Relaxed crystal structures

Ag2CuCoO4 (P2/m), relaxed in r2SCAN+U:
{"group": "P2/m", "cell": {"a": 5.057, "b": 2.907, "c": 6.364, "beta": 105.42}, "sites": [["Ag", "1a", 0, 0, 0], ["Ag", "1e", 0.5, 0.5, 0], ["Cu", "1f", 0, 0.5, 0.5], ["Co", "1g", 0.5, 0, 0.5], ["O", "2m", 0.124, 0, 0.3389], ["O", "2n", 0.3968, 0.5, 0.6593]]}

Ca2CoTaO6 (P21/m), relaxed in r2SCAN+U:
{"group": "P2_1/m", "cell": {"a": 5.438, "b": 7.618, "c": 5.608, "beta": 90.27}, "sites": [["Ca", "2e", 0.0138, 0.25, 0.4364], ["Ca", "2e", 0.4869, 0.25, 0.9572], ["Co", "2a", 0, 0, 0], ["Ta", "2d", 0.5, 0, 0.5], ["O", "2e", 0.5963, 0.25, 0.5302], ["O", "2e", 0.9188, 0.25, 0.0206], ["O", "4f", 0.2102, 0.0454, 0.6991], ["O", "4f", 0.3027, 0.0491, 0.212]]}

Ca2CoTaO6 (P21/c), relaxed in r2SCAN+U:
{"group": "P2_1/n", "cell": {"a": 5.354, "b": 5.418, "c": 7.603, "beta": 89.74}, "sites": [["Ca", "4e", 0.9915, 0.0399, 0.2483], ["Co", "2c", 0, 0.5, 0], ["Ta", "2b", 0.5, 0, 0], ["O", "4e", 0.0745, 0.4833, 0.2461], ["O", "4e", 0.7141, 0.2918, 0.0393], ["O", "4e", 0.2063, 0.2144, 0.962]]}

CaCoGe2O6 (C2/c), relaxed in r2SCAN+U:
{"group": "C2/c", "cell": {"a": 10.163, "b": 8.946, "c": 5.452, "beta": 105.04}, "sites": [["Ca", "4e", 0, 0.1964, 0.25], ["Co", "4e", 0, 0.5907, 0.25], ["Ge", "8f", 0.2154, 0.0984, 0.7717], ["O", "8f", 0.1089, 0.4072, 0.1362], ["O", "8f", 0.1367, 0.2631, 0.6553], ["O", "8f", 0.1413, 0.0293, 0.0144]]}

CoAl3O6 (R3), relaxed in r2SCAN+U:
{"group": "R3", "cell": {"a": 4.764, "c": 12.998}, "sites": [["Co", "3a", 0, 0, 0], ["Al", "3a", 0, 0, 0.199], ["Al", "3a", 0, 0, 0.4934], ["Al", "3a", 0, 0, 0.6947], ["O", "9b", 0.0267, 0.6692, 0.7626], ["O", "9b", 0.0315, 0.3612, 0.2616]]}

Ag2CuCoO4 (P2/m), relaxed in PBE0:
{"group": "P2/m", "cell": {"a": 5.069, "b": 2.912, "c": 6.343, "beta": 105.55}, "sites": [["Ag", "1a", 0, 0, 0], ["Ag", "1e", 0.5, 0.5, 0], ["Cu", "1f", 0, 0.5, 0.5], ["Co", "1g", 0.5, 0, 0.5], ["O", "2m", 0.1241, 0, 0.3408], ["O", "2n", 0.3959, 0.5, 0.6575]]}
